Relaxed structures from a DFT study of interstitial N in Ga2O3 (C2/m)

They can include metastable forms and reference structures, such as a clean host or a free molecule. Learned potentials proposed many of the starting structures, and made any amorphous part.

A periodic cell (Ga68NO102, charge +3), relaxed in HSE06:
171
Lattice="-3.3507 -4.5598 -11.2842 -1.3888 -12.1593 5.641 -10.8679 6.0797 -5.6454" pbc="T T T"
Ga -13.485 1.513 -15.258
O -13.075 -4.578 -13.514
O -13.061 -1.546 -13.506
O -13.053 1.505 -13.476
Ga -10.158 -3.059 -12.96
Ga -10.129 -0.037 -13.005
O -9.161 -1.548 -12.663
Ga -13.414 -6.09 -12.352
Ga -13.405 -3.068 -12.357
Ga -13.429 -0.049 -12.377
Ga -7.316 -4.436 -12.177
O -11.506 -6.087 -11.665
O -11.506 -3.066 -11.673
O -11.508 -0.062 -11.73
O -5.413 -4.539 -11.559
O -7.45 -6.072 -10.993
O -13.562 -1.52 -10.952
O -13.556 -7.607 -10.943
O -13.567 -4.572 -10.946
O -7.451 -3.007 -10.871
Ga -11.633 1.334 -10.449
Ga -11.673 -7.607 -10.257
Ga -11.678 -4.58 -10.277
Ga -11.69 -1.571 -10.267
Ga -11.661 -10.644 -10.249
Ga -5.555 -6.069 -10.152
Ga -5.543 -3.018 -10.182
O -9.756 -7.6 -9.933
O -3.631 -6.081 -9.9
O -9.759 -4.552 -9.941
O -9.79 -1.5 -9.922
O -9.838 1.548 -9.874
Ga -8.807 -9.131 -9.582
Ga -8.791 -6.075 -9.627
Ga -8.814 -3.016 -9.593
Ga -8.796 0.016 -9.62
O -12.018 -12.175 -9.11
O -12.004 -9.125 -9.084
O -12.01 -6.085 -9.096
O -12.026 -3.062 -9.115
O -5.901 -1.501 -9.082
O -12.038 0.005 -9.131
O -5.929 -7.585 -9.037
O -5.922 -4.551 -9.039
O -8.319 0.008 -7.855
O -8.31 -12.15 -7.848
O -8.356 -9.112 -7.816
O -8.36 -6.076 -7.848
O -8.347 -3.028 -7.83
Ga -11.532 -3.013 -7.365
Ga -5.437 -10.643 -7.279
Ga -11.526 -9.139 -7.33
Ga -5.446 -7.602 -7.267
Ga -11.532 -6.068 -7.342
Ga -5.454 -4.556 -7.266
Ga -5.474 -1.512 -7.316
Ga -11.599 0.013 -7.344
O -10.574 1.521 -7.077
Ga -11.488 3.059 -7.055
O -4.462 -12.174 -7.027
O -10.585 -10.664 -6.985
O -4.45 -9.12 -7.019
O -10.607 -7.6 -6.963
O -4.454 -6.074 -7.004
O -10.594 -4.542 -6.995
O -4.463 -3.026 -7.008
O -10.587 -1.487 -7.049
O -10.484 4.565 -6.927
Ga -8.648 -13.646 -6.682
Ga -8.662 -10.638 -6.672
Ga -8.67 -7.59 -6.667
Ga -8.675 -4.555 -6.682
Ga -2.561 -3.053 -6.737
Ga -8.683 -1.504 -6.685
Ga -8.641 1.518 -6.696
O -6.776 -13.678 -6.002
O -6.782 -10.63 -5.99
O -12.872 -9.159 -5.965
O -6.79 -7.589 -5.983
O -12.876 -6.048 -5.974
O -6.803 -4.563 -5.991
O -6.786 -1.523 -5.996
O -6.769 1.517 -6.004
O -2.664 -1.525 -5.372
O -8.842 -12.141 -5.274
O -8.849 -9.11 -5.261
O -8.855 -6.08 -5.271
O -8.864 -3.047 -5.273
O -8.842 0.001 -5.295
O -8.812 3.022 -5.292
O -2.655 -4.515 -5.246
Ga -12.995 -7.6 -4.829
Ga -6.934 -12.14 -4.596
Ga -6.944 -9.112 -4.578
Ga -6.94 -6.074 -4.582
Ga -6.986 -3.051 -4.591
Ga -6.968 0.004 -4.599
Ga -6.913 3.019 -4.604
O -5.013 -15.213 -4.271
O -5.022 -12.162 -4.26
O -5.024 -9.114 -4.271
O -5.014 -6.057 -4.269
O -5.048 -3.066 -4.283
O -11.18 -1.528 -4.293
Ga -4.134 -1.524 -4.267
O -5.04 0.022 -4.275
O -11.156 1.529 -4.304
O -11.224 -7.598 -4.194
O -11.235 -4.59 -4.233
Ga -4.026 -13.681 -4.004
Ga -4.037 -10.636 -4.001
Ga -10.174 -9.114 -3.971
Ga -4.041 -7.589 -4.011
Ga -10.174 -6.083 -3.97
Ga -10.205 -3.051 -3.98
Ga -10.186 -0.008 -4
Ga -10.141 3.032 -3.989
Ga -4.014 -4.557 -3.948
O -7.274 -10.634 -3.43
O -7.273 -7.589 -3.429
O -7.287 -4.559 -3.428
O -7.279 -1.521 -3.445
O -7.281 1.512 -3.44
O -1.465 -2.632 -3.165
O -3.341 -1.518 -2.489
N -1.975 -1.516 -2.485
O -3.541 -13.688 -2.226
O -3.578 -10.636 -2.212
O -9.698 -9.122 -2.212
O -3.569 -7.582 -2.238
O -9.701 -6.074 -2.208
O -3.562 -4.535 -2.168
O -9.718 -3.048 -2.222
O -3.555 1.505 -2.165
Ga -6.822 -10.638 -1.661
Ga -6.795 -7.589 -1.666
Ga -6.8 -4.553 -1.667
Ga -6.827 -1.523 -1.676
O -5.845 -12.171 -1.358
O -5.826 -9.122 -1.365
O -5.812 -6.068 -1.368
O -11.961 -4.549 -1.42
O -5.783 -3.019 -1.419
O -5.784 -0.025 -1.421
Ga -3.945 -12.151 -1.108
Ga -3.937 -9.086 -1.109
Ga -3.912 -6.097 -1.051
Ga -10.021 -4.553 -1.053
Ga -9.97 -7.602 -1.046
Ga -3.964 -3.15 -0.893
O -2.037 -9.068 -0.445
O -8.132 -7.602 -0.366
O -2.041 -6.061 -0.365
O -8.136 -4.551 -0.369
O -2.066 -3.045 -0.275
O -4.078 -7.605 0.345
O -4.04 -10.69 0.393
O -10.194 -6.063 0.361
O -4.099 -4.579 0.417
Ga -2.161 -10.459 0.839
Ga -2.211 -7.545 1.046
Ga -2.203 -4.556 1.114
O -6.388 -9.139 1.383
O -6.414 -6.095 1.385
Ga -5.394 -10.646 1.696
Ga -5.413 -7.609 1.658
O -2.553 -9.125 2.162
O -2.554 -6.071 2.228
O -2.855 -12.56 2.476
Ga -2.115 -9.117 3.952
Ga -2.007 -12.167 4.228

A periodic cell (Ga68NO102, charge +3), relaxed in HSE06:
171
Lattice="-3.3507 -4.5598 -11.2842 -1.3888 -12.1593 5.641 -10.8679 6.0797 -5.6454" pbc="T T T"
Ga -13.534 -1.514 -15.252
Ga -13.527 1.531 -15.278
O -13.071 -4.549 -13.494
O -13.063 -1.518 -13.488
O -13.066 1.522 -13.51
Ga -10.166 -3.03 -12.937
Ga -10.155 0.006 -12.937
O -9.197 -4.567 -12.638
O -9.178 -1.516 -12.646
Ga -13.358 0.015 -12.351
Ga -13.432 -6.062 -12.322
Ga -13.382 -3.043 -12.342
O -5.359 -4.489 -11.78
O -11.5 -6.067 -11.632
O -11.506 -3.045 -11.634
O -11.506 -0.016 -11.649
O -7.382 -6.03 -11.11
O -13.577 -7.585 -10.931
O -13.58 -4.552 -10.937
O -7.431 -3.051 -10.941
O -13.595 -1.535 -10.942
Ga -5.442 -5.903 -10.539
Ga -5.561 -2.987 -10.259
Ga -11.652 -1.54 -10.254
Ga -11.692 1.501 -10.251
Ga -11.685 -10.642 -10.22
Ga -11.711 -7.608 -10.244
Ga -11.699 -4.563 -10.238
Ga -8.842 -6.107 -10.054
O -9.76 -7.63 -9.902
O -3.675 -6.081 -9.903
O -9.747 -1.552 -9.888
O -9.799 1.479 -9.893
O -9.742 -4.584 -9.843
Ga -8.76 -9.152 -9.582
Ga -8.73 -3.053 -9.601
Ga -8.773 -0.019 -9.62
O -6.216 -7.451 -9.277
O -5.882 -4.583 -9.164
O -12.029 -12.146 -9.056
O -12.015 -9.116 -9.083
O -12.012 -6.085 -9.091
O -12.016 -3.054 -9.082
O -5.919 -1.512 -9.078
O -12.045 -0.034 -9.105
O -12.005 3.031 -9.101
N -6.692 -7.099 -8.214
O -7.766 -6.464 -8.238
O -8.298 -12.169 -7.85
O -8.312 -9.101 -7.777
O -8.3 -3.065 -7.81
O -8.32 0.018 -7.844
Ga -5.455 -4.543 -7.364
Ga -11.527 -0.034 -7.359
Ga -5.443 -13.657 -7.308
Ga -5.485 -10.612 -7.325
Ga -11.563 -9.129 -7.315
Ga -11.558 -6.084 -7.326
Ga -11.543 -3.06 -7.314
Ga -5.444 -1.518 -7.31
Ga -11.529 3.035 -7.341
O -4.469 -9.085 -7.059
O -10.536 -7.596 -7.062
O -10.504 -4.591 -7.064
O -4.472 -12.122 -7.041
O -10.555 -10.631 -7.005
O -4.43 -6.052 -7.028
O -4.465 -3.048 -7.038
O -10.55 -1.546 -7.017
O -10.59 1.501 -6.999
O -10.582 4.57 -7.01
Ga -8.664 -13.686 -6.695
Ga -8.652 -10.697 -6.668
Ga -2.538 -3.038 -6.717
Ga -8.646 -1.476 -6.698
Ga -8.672 1.525 -6.658
Ga -5.288 -7.566 -6.613
Ga -8.712 -4.401 -6.484
Ga -8.785 -7.785 -6.416
O -6.821 -4.635 -6.063
O -6.78 -13.672 -6.01
O -6.787 -10.623 -5.984
O -12.898 -9.126 -6.026
O -12.892 -6.084 -6.045
O -12.884 -3.065 -6.019
O -6.783 -1.528 -6.002
O -6.787 1.524 -5.978
O -6.877 -7.643 -5.754
O -8.826 -12.166 -5.278
O -8.87 -6.09 -5.348
O -2.696 -4.569 -5.297
O -2.692 -1.533 -5.326
O -8.843 0.014 -5.273
O -8.848 3.044 -5.254
O -8.874 -9.195 -5.161
O -8.829 -3.002 -5.208
Ga -6.94 -12.156 -4.595
Ga -13.075 -7.615 -4.641
Ga -6.919 -3.005 -4.577
Ga -6.946 0.027 -4.59
Ga -6.961 3.05 -4.559
Ga -6.983 -6.095 -4.476
Ga -6.98 -9.142 -4.426
O -5.046 -15.199 -4.295
O -5.04 -12.157 -4.284
O -5.03 -9.088 -4.3
O -11.154 -7.612 -4.308
O -5.029 -6.142 -4.321
O -11.139 -4.545 -4.312
O -5.031 -3.064 -4.297
O -11.178 -1.499 -4.278
O -5.036 -0.001 -4.277
O -11.209 1.541 -4.248
Ga -4.043 -1.527 -4.058
Ga -4.057 -13.679 -3.998
Ga -4.06 -10.638 -3.999
Ga -10.21 -6.081 -3.972
Ga -4.049 -4.592 -4.022
Ga -10.184 0.014 -3.979
Ga -10.255 -9.156 -3.901
Ga -3.974 -7.619 -3.91
Ga -10.209 -3.011 -3.931
O -7.289 -1.502 -3.451
O -7.281 -10.671 -3.384
O -7.27 -4.544 -3.432
O -7.289 1.525 -3.417
O -7.356 -7.591 -3.319
O -3.549 -1.527 -2.298
O -3.591 1.546 -2.254
O -3.582 -13.689 -2.234
O -3.591 -10.639 -2.231
O -9.745 -9.117 -2.161
O -3.565 -7.616 -2.165
O -9.729 -6.072 -2.213
O -3.606 -4.587 -2.233
O -9.695 -3.012 -2.188
Ga -6.861 -1.504 -1.694
Ga -6.819 -10.654 -1.609
Ga -6.829 -7.602 -1.572
Ga -6.823 -4.542 -1.638
O -5.832 -12.174 -1.361
O -5.831 -9.124 -1.371
O -5.839 -6.068 -1.366
O -11.941 -4.524 -1.408
O -5.838 -3.01 -1.359
Ga -3.906 -3.038 -1.159
Ga -3.922 0.025 -1.187
Ga -3.915 -12.168 -1.088
Ga -3.922 -9.15 -1.039
Ga -10.056 -7.585 -1.022
Ga -3.95 -6.101 -1.048
Ga -10.048 -4.545 -1.046
O -2.027 -6.124 -0.429
O -8.169 -4.553 -0.358
O -2.012 -3.039 -0.367
O -8.185 -7.589 -0.316
O -4.084 -10.646 0.336
O -4.082 -7.604 0.365
O -10.227 -6.071 0.358
O -4.059 -4.548 0.373
Ga -2.14 -4.711 0.845
Ga -2.196 -10.643 1.012
Ga -2.215 -7.639 1.055
O -6.429 -9.112 1.357
O -6.405 -6.083 1.388
Ga -5.439 -10.632 1.613
Ga -5.425 -7.612 1.667
O -2.513 -12.164 2.146
O -2.539 -9.138 2.197
O -2.556 -6.053 2.168
Ga -2.014 -12.126 3.89

A periodic cell (Ga68NO102, charge +2, net moment 1 μB), relaxed in HSE06:
171
Lattice="-3.3507 -4.5598 -11.2842 -1.3888 -12.1593 5.641 -10.8679 6.0797 -5.6454" pbc="T T T"
Ga -13.487 1.512 -15.258
O -13.073 -4.577 -13.512
O -13.061 -1.547 -13.505
O -13.052 1.503 -13.476
Ga -10.162 -3.059 -12.959
Ga -10.133 -0.037 -13.001
O -9.162 -1.548 -12.663
Ga -13.414 -6.09 -12.351
Ga -13.407 -3.068 -12.356
Ga -13.43 -0.049 -12.375
Ga -7.317 -4.439 -12.18
O -11.508 -6.087 -11.662
O -11.508 -3.066 -11.669
O -11.51 -0.064 -11.725
O -5.413 -4.54 -11.559
O -7.451 -6.074 -10.993
O -13.566 -1.522 -10.952
O -13.558 -7.607 -10.943
O -13.569 -4.573 -10.946
O -7.453 -3.008 -10.872
Ga -11.637 1.334 -10.443
Ga -11.676 -7.607 -10.254
Ga -11.68 -4.581 -10.274
Ga -11.692 -1.573 -10.265
Ga -11.664 -10.645 -10.247
Ga -5.558 -6.071 -10.153
Ga -5.546 -3.019 -10.183
O -9.759 -7.601 -9.931
O -3.634 -6.082 -9.9
O -9.761 -4.554 -9.938
O -9.791 -1.502 -9.919
O -9.838 1.545 -9.871
Ga -8.808 -9.131 -9.582
Ga -8.79 -6.076 -9.625
Ga -8.813 -3.018 -9.592
Ga -8.794 0.014 -9.618
O -12.023 -12.175 -9.107
O -12.009 -9.126 -9.083
O -12.015 -6.086 -9.095
O -12.031 -3.064 -9.112
O -5.905 -1.503 -9.081
O -12.044 0.001 -9.128
O -5.933 -7.587 -9.037
O -5.926 -4.551 -9.039
O -8.315 0.005 -7.854
O -8.31 -12.15 -7.847
O -8.353 -9.114 -7.817
O -8.357 -6.078 -7.847
O -8.344 -3.03 -7.83
Ga -11.535 -3.016 -7.362
Ga -5.44 -10.644 -7.278
Ga -11.531 -9.139 -7.328
Ga -5.449 -7.603 -7.268
Ga -11.536 -6.071 -7.34
Ga -5.456 -4.557 -7.267
Ga -5.476 -1.514 -7.316
Ga -11.6 0.01 -7.342
O -10.572 1.516 -7.074
Ga -11.489 3.054 -7.057
O -4.461 -12.174 -7.027
O -10.586 -10.664 -6.986
O -4.451 -9.121 -7.019
O -10.606 -7.601 -6.963
O -4.456 -6.075 -7.005
O -10.593 -4.545 -6.995
O -4.464 -3.027 -7.008
O -10.586 -1.491 -7.047
O -10.487 4.563 -6.93
Ga -8.649 -13.647 -6.682
Ga -8.663 -10.638 -6.672
Ga -8.671 -7.592 -6.667
Ga -8.676 -4.557 -6.682
Ga -2.561 -3.055 -6.736
Ga -8.682 -1.507 -6.685
Ga -8.641 1.516 -6.696
O -6.777 -13.679 -6
O -6.783 -10.632 -5.988
O -12.876 -9.16 -5.963
O -6.791 -7.591 -5.982
O -12.879 -6.049 -5.972
O -6.804 -4.564 -5.989
O -6.786 -1.524 -5.994
O -6.77 1.516 -6.002
O -2.667 -1.525 -5.372
O -8.842 -12.143 -5.275
O -8.85 -9.112 -5.262
O -8.856 -6.082 -5.271
O -8.865 -3.047 -5.274
O -8.843 0 -5.294
O -8.814 3.023 -5.291
O -2.66 -4.519 -5.248
Ga -12.998 -7.601 -4.827
Ga -6.936 -12.142 -4.595
Ga -6.947 -9.113 -4.577
Ga -6.944 -6.076 -4.581
Ga -6.988 -3.052 -4.589
Ga -6.971 0.004 -4.597
Ga -6.917 3.019 -4.602
O -5.016 -15.214 -4.27
O -5.025 -12.163 -4.259
O -5.028 -9.116 -4.269
O -5.019 -6.06 -4.268
O -5.052 -3.068 -4.28
O -11.181 -1.528 -4.29
Ga -4.138 -1.525 -4.268
O -5.044 0.023 -4.273
O -11.158 1.528 -4.301
O -11.225 -7.599 -4.192
O -11.235 -4.59 -4.231
Ga -4.028 -13.682 -4.003
Ga -4.038 -10.637 -4
Ga -10.175 -9.116 -3.969
Ga -4.043 -7.591 -4.01
Ga -10.175 -6.083 -3.968
Ga -10.203 -3.051 -3.979
Ga -10.186 -0.008 -3.998
Ga -10.142 3.032 -3.988
Ga -4.016 -4.559 -3.948
O -7.279 -10.636 -3.43
O -7.279 -7.591 -3.427
O -7.293 -4.56 -3.427
O -7.284 -1.521 -3.444
O -7.286 1.513 -3.439
O -1.472 -2.634 -3.162
O -3.35 -1.519 -2.489
N -1.983 -1.518 -2.484
O -3.541 -13.688 -2.226
O -3.578 -10.636 -2.212
O -9.695 -9.123 -2.21
O -3.57 -7.584 -2.236
O -9.699 -6.076 -2.206
O -3.563 -4.538 -2.168
O -9.713 -3.047 -2.22
O -3.555 1.505 -2.165
Ga -6.825 -10.639 -1.66
Ga -6.799 -7.59 -1.665
Ga -6.805 -4.553 -1.666
Ga -6.831 -1.524 -1.675
O -5.845 -12.171 -1.358
O -5.829 -9.123 -1.365
O -5.815 -6.069 -1.368
O -11.958 -4.547 -1.419
O -5.786 -3.02 -1.419
O -5.787 -0.026 -1.421
Ga -3.945 -12.152 -1.108
Ga -3.939 -9.088 -1.106
Ga -3.914 -6.098 -1.05
Ga -10.021 -4.553 -1.053
Ga -9.973 -7.603 -1.045
Ga -3.966 -3.15 -0.895
O -2.038 -9.068 -0.441
O -8.134 -7.603 -0.362
O -2.042 -6.062 -0.362
O -8.138 -4.552 -0.367
O -2.066 -3.047 -0.276
O -4.082 -7.605 0.345
O -4.045 -10.688 0.391
O -10.197 -6.065 0.36
O -4.101 -4.58 0.416
Ga -2.164 -10.46 0.844
Ga -2.213 -7.546 1.047
Ga -2.205 -4.557 1.114
O -6.392 -9.138 1.385
O -6.417 -6.096 1.387
Ga -5.396 -10.645 1.695
Ga -5.414 -7.609 1.659
O -2.559 -9.123 2.165
O -2.558 -6.072 2.229
O -2.862 -12.561 2.477
Ga -2.116 -9.117 3.953
Ga -2.008 -12.165 4.226

A periodic cell (Ga68NO102, charge +1), relaxed in HSE06:
171
Lattice="-3.3507 -4.5598 -11.2842 -1.3888 -12.1593 5.641 -10.8679 6.0797 -5.6454" pbc="T T T"
Ga -13.534 -1.509 -15.252
Ga -13.522 1.53 -15.274
O -13.08 -4.54 -13.493
O -13.057 -1.517 -13.485
O -13.043 1.527 -13.508
Ga -10.18 -3.029 -12.945
Ga -10.164 0.002 -12.943
O -9.202 -4.554 -12.662
O -9.184 -1.518 -12.654
Ga -13.427 -6.059 -12.325
Ga -13.391 -3.036 -12.329
Ga -13.348 0.019 -12.342
O -5.366 -4.511 -11.745
O -11.509 -6.067 -11.64
O -11.505 -3.05 -11.632
O -11.503 -0.014 -11.642
O -7.423 -6.024 -11.105
O -13.575 -7.588 -10.933
O -13.577 -4.553 -10.933
O -7.435 -3.044 -10.942
O -13.578 -1.538 -10.925
Ga -5.478 -5.943 -10.478
Ga -5.558 -2.998 -10.257
Ga -11.69 -10.644 -10.225
Ga -11.698 -7.61 -10.249
Ga -11.679 -4.573 -10.239
Ga -11.66 -1.542 -10.24
Ga -11.683 1.508 -10.243
O -9.766 -7.642 -9.932
Ga -8.775 -6.136 -9.892
O -3.667 -6.074 -9.9
O -9.75 -1.555 -9.891
O -9.787 1.489 -9.898
O -9.728 -4.608 -9.842
Ga -8.766 -9.159 -9.598
Ga -8.739 -3.065 -9.604
Ga -8.777 -0.021 -9.621
O -6.198 -7.429 -9.363
O -5.892 -4.561 -9.15
O -12.04 -12.153 -9.063
O -12.019 -9.119 -9.085
O -12.016 -6.09 -9.091
O -12.007 -3.063 -9.079
O -5.914 -1.512 -9.079
O -12.032 -0.026 -9.094
O -12.003 3.038 -9.101
N -6.611 -7.052 -8.202
O -7.854 -6.538 -8.164
O -8.304 -12.182 -7.849
O -8.318 -9.163 -7.803
O -8.302 -3.059 -7.814
O -8.32 0.014 -7.845
Ga -5.448 -4.553 -7.362
Ga -5.442 -13.655 -7.307
Ga -5.482 -10.606 -7.317
Ga -11.556 -9.126 -7.317
Ga -11.555 -6.089 -7.324
Ga -11.542 -3.064 -7.309
Ga -5.441 -1.522 -7.309
Ga -11.544 -0.027 -7.335
Ga -11.538 3.034 -7.338
O -10.527 -7.597 -7.07
O -10.505 -4.593 -7.062
O -4.47 -12.12 -7.034
O -10.566 -10.641 -7.008
O -4.472 -9.076 -7.046
O -4.388 -6.025 -6.979
O -4.454 -3.047 -7.04
O -10.558 -1.541 -7.014
O -10.587 1.504 -7.003
O -10.582 4.567 -7.014
Ga -5.34 -7.534 -6.758
Ga -8.667 -13.693 -6.692
Ga -8.659 -10.698 -6.671
Ga -2.531 -3.038 -6.712
Ga -8.652 -1.481 -6.696
Ga -8.674 1.526 -6.669
Ga -8.72 -7.755 -6.524
Ga -8.693 -4.419 -6.504
O -6.804 -4.619 -6.052
O -6.777 -13.676 -6.007
O -6.784 -10.635 -5.978
O -12.89 -9.118 -6.023
O -12.888 -6.082 -6.036
O -6.782 -1.523 -6.002
O -6.789 1.523 -5.986
O -6.853 -7.645 -5.755
O -8.855 -6.082 -5.355
O -8.829 -12.17 -5.279
O -2.682 -4.556 -5.289
O -2.69 -1.526 -5.32
O -8.848 0.015 -5.274
O -8.851 3.043 -5.264
O -8.864 -9.173 -5.208
O -8.829 -3.003 -5.222
Ga -6.939 -12.157 -4.595
Ga -13.068 -7.608 -4.634
Ga -6.92 -3.011 -4.577
Ga -6.952 0.02 -4.59
Ga -6.964 3.046 -4.571
Ga -6.978 -9.141 -4.452
Ga -6.979 -6.1 -4.487
O -5.039 -15.197 -4.289
O -5.036 -12.159 -4.275
O -5.034 -9.106 -4.268
O -11.152 -7.604 -4.305
O -5.036 -6.124 -4.289
O -11.14 -4.544 -4.309
O -5.028 -3.059 -4.301
O -11.178 -1.495 -4.274
O -5.039 0.001 -4.284
O -11.219 1.552 -4.247
Ga -4.048 -13.679 -3.993
Ga -4.05 -10.641 -3.989
Ga -10.19 -6.078 -3.987
Ga -4.043 -4.586 -4.02
Ga -4.044 -1.523 -4.05
Ga -10.195 0.027 -3.981
Ga -10.226 -9.143 -3.933
Ga -3.998 -7.617 -3.928
Ga -10.203 -3.009 -3.942
O -7.294 -10.669 -3.391
O -7.288 -4.547 -3.437
O -7.289 -1.505 -3.446
O -7.301 1.526 -3.427
O -7.362 -7.599 -3.326
O -3.554 -1.52 -2.292
O -3.575 -13.684 -2.228
O -3.581 -10.641 -2.219
O -9.741 -9.117 -2.178
O -3.566 -7.611 -2.174
O -9.728 -6.071 -2.217
O -3.595 -4.58 -2.238
O -9.705 -3.013 -2.192
O -3.585 1.536 -2.244
Ga -6.847 -1.507 -1.68
Ga -6.822 -10.654 -1.618
Ga -6.831 -7.607 -1.583
Ga -6.828 -4.55 -1.648
O -5.83 -12.173 -1.366
O -5.831 -9.128 -1.364
O -5.844 -6.075 -1.374
O -11.95 -4.529 -1.402
O -5.838 -3.023 -1.391
Ga -3.933 0.017 -1.157
Ga -3.913 -12.167 -1.078
Ga -3.948 -6.09 -1.054
Ga -10.052 -4.547 -1.051
Ga -3.915 -3.034 -1.149
Ga -3.919 -9.141 -1.039
Ga -10.059 -7.587 -1.036
O -2.017 -9.139 -0.369
O -2.033 -6.106 -0.4
O -8.173 -4.558 -0.365
O -2.027 -3.045 -0.394
O -8.188 -7.597 -0.324
O -4.083 -10.645 0.344
O -4.09 -4.576 0.34
O -4.087 -7.609 0.365
O -10.227 -6.072 0.353
Ga -2.188 -4.654 0.895
Ga -2.195 -10.637 1.022
Ga -2.217 -7.617 1.054
O -6.433 -9.119 1.362
O -6.418 -6.097 1.379
Ga -5.437 -10.636 1.624
Ga -5.428 -7.617 1.667
O -2.518 -12.16 2.159
O -2.538 -9.127 2.199
O -2.565 -6.048 2.181
Ga -2.035 -12.133 3.912

A periodic cell (Ga68NO102, charge +2, net moment 1 μB), relaxed in HSE06:
171
Lattice="-3.3507 -4.5598 -11.2842 -1.3888 -12.1593 5.641 -10.8679 6.0797 -5.6454" pbc="T T T"
Ga -13.535 1.518 -15.265
O -13.056 -4.566 -13.484
O -13.06 -1.526 -13.485
O -13.052 1.52 -13.503
Ga -10.17 -3.063 -12.932
Ga -10.168 -0.027 -12.929
O -9.192 -4.595 -12.641
O -9.177 -1.541 -12.635
Ga -13.391 -6.078 -12.334
Ga -13.392 -3.045 -12.326
Ga -13.383 0.001 -12.345
O -5.399 -4.587 -11.654
O -11.522 -6.091 -11.629
O -11.509 -3.05 -11.636
O -11.504 -0.001 -11.644
O -13.572 -7.623 -10.92
O -7.444 -6.134 -10.931
O -13.564 -4.567 -10.921
O -7.44 -3.066 -10.928
O -13.561 -1.517 -10.925
Ga -5.547 -6.095 -10.258
Ga -11.727 -10.674 -10.181
Ga -11.734 -7.565 -10.181
Ga -11.672 -4.553 -10.231
Ga -5.562 -3.061 -10.236
Ga -11.684 -1.525 -10.232
Ga -11.677 1.522 -10.24
O -9.813 -7.64 -9.891
O -3.633 -6.088 -9.921
O -9.759 -4.603 -9.892
O -9.777 -1.544 -9.903
O -9.753 1.514 -9.924
Ga -8.773 -6.142 -9.614
Ga -8.787 -3.067 -9.635
Ga -8.828 -0.026 -9.553
O -12.03 -12.181 -9.053
O -12.069 -9.122 -9.07
O -5.848 -7.625 -9.098
O -12.05 -6.061 -9.056
O -5.901 -4.585 -9.095
O -12.026 -3.041 -9.072
O -5.88 -1.548 -9.064
O -11.999 0.004 -9.083
O -11.989 3.047 -9.085
O -7.804 -9.124 -8.732
O -8.312 -3.019 -7.865
O -8.36 -12.152 -7.803
N -8.371 -9.128 -7.764
O -8.372 -6.105 -7.817
O -8.306 0.008 -7.815
Ga -5.456 -13.678 -7.306
Ga -5.405 -10.655 -7.299
Ga -11.589 -9.13 -7.31
Ga -5.398 -7.594 -7.315
Ga -11.579 -6.061 -7.291
Ga -5.426 -4.561 -7.332
Ga -11.569 -3.028 -7.299
Ga -5.419 -1.52 -7.293
Ga -11.524 0.013 -7.316
Ga -11.508 3.049 -7.318
O -4.44 -12.177 -7.007
O -10.563 -10.638 -7.022
O -4.444 -9.124 -6.999
O -10.586 -7.609 -7.028
O -4.44 -6.076 -7.007
O -10.581 -4.551 -6.998
O -4.442 -3.047 -7.011
O -10.568 -1.516 -7.015
O -10.535 1.528 -7.023
O -10.544 4.582 -7.028
Ga -8.657 -13.746 -6.705
Ga -8.668 -4.508 -6.727
Ga -2.528 -3.039 -6.7
Ga -8.667 -1.508 -6.681
Ga -8.636 1.532 -6.658
Ga -8.786 -7.429 -6.469
Ga -8.757 -10.829 -6.45
O -6.824 -10.6 -6.051
O -6.821 -7.624 -6.056
O -6.785 -4.575 -6.055
O -6.792 -13.675 -5.999
O -12.9 -9.115 -6.003
O -12.909 -6.073 -5.998
O -6.766 -1.517 -6.003
O -6.758 1.533 -5.99
O -8.856 -9.112 -5.273
O -2.681 -4.56 -5.312
O -8.834 -3.017 -5.305
O -2.701 -1.521 -5.287
O -8.804 -0.002 -5.259
O -8.806 3.052 -5.272
O -8.837 -12.22 -5.184
O -8.858 -6.033 -5.217
Ga -6.913 -6.081 -4.658
Ga -6.933 -2.999 -4.672
Ga -6.931 -9.12 -4.586
Ga -13.072 -7.591 -4.601
Ga -6.934 0.002 -4.566
Ga -6.912 3.033 -4.585
Ga -6.922 -12.199 -4.541
O -5.04 -15.205 -4.282
O -5.024 -12.156 -4.283
O -5.03 -9.124 -4.288
O -11.144 -7.58 -4.27
O -5.038 -6.08 -4.284
O -5.044 -3.043 -4.275
O -11.15 -1.524 -4.257
O -5.027 0.012 -4.277
O -11.119 1.519 -4.285
O -11.172 -4.536 -4.245
Ga -4.037 -4.557 -4.057
Ga -4.059 -13.687 -3.974
Ga -4.03 -10.637 -3.975
Ga -4.044 -7.605 -4.005
Ga -10.152 -3.034 -3.974
Ga -4.052 -1.514 -4.011
Ga -10.155 -0.007 -3.975
Ga -10.147 3.043 -3.977
Ga -10.193 -9.115 -3.944
Ga -10.207 -6.048 -3.91
O -7.362 -4.544 -3.592
O -7.27 -10.64 -3.447
O -7.246 -7.569 -3.445
O -7.252 -1.546 -3.416
O -7.263 1.52 -3.423
O -3.522 -4.568 -2.313
O -3.586 -13.674 -2.208
O -3.595 -10.625 -2.199
O -9.686 -9.106 -2.194
O -3.617 -7.595 -2.222
O -9.657 -6.041 -2.166
O -9.668 -3.065 -2.191
O -3.615 -1.538 -2.228
O -3.58 1.482 -2.21
Ga -7.024 -4.555 -1.877
Ga -6.82 -10.623 -1.66
Ga -6.824 -7.564 -1.648
Ga -6.823 -1.558 -1.632
O -5.837 -12.149 -1.385
O -5.845 -9.088 -1.374
O -11.986 -4.559 -1.38
O -5.896 -5.959 -1.323
O -5.892 -3.163 -1.306
Ga -3.843 -6.065 -1.134
Ga -3.838 -3.068 -1.143
Ga -3.928 -12.151 -1.049
Ga -3.938 -9.11 -1.032
Ga -10.032 -7.595 -1.029
Ga -10.106 -4.55 -1.008
Ga -3.937 -0.033 -1.039
O -2.047 -9.099 -0.358
O -2.003 -6.067 -0.378
O -1.998 -3.052 -0.387
O -8.16 -7.587 -0.347
O -8.055 -4.556 -0.32
O -4.085 -4.562 0.156
O -4.093 -10.627 0.359
O -4.093 -7.552 0.356
O -10.214 -6.057 0.368
Ga -5.907 -4.557 0.46
Ga -2.196 -7.6 1.041
Ga -2.136 -4.566 1.002
Ga -2.217 -10.627 1.056
O -6.394 -9.081 1.395
O -6.453 -6.041 1.389
Ga -5.432 -10.623 1.657
Ga -5.414 -7.54 1.681
O -2.546 -12.157 2.203
O -2.574 -9.104 2.209
O -2.495 -6.064 2.195
Ga -2.1 -12.164 3.977
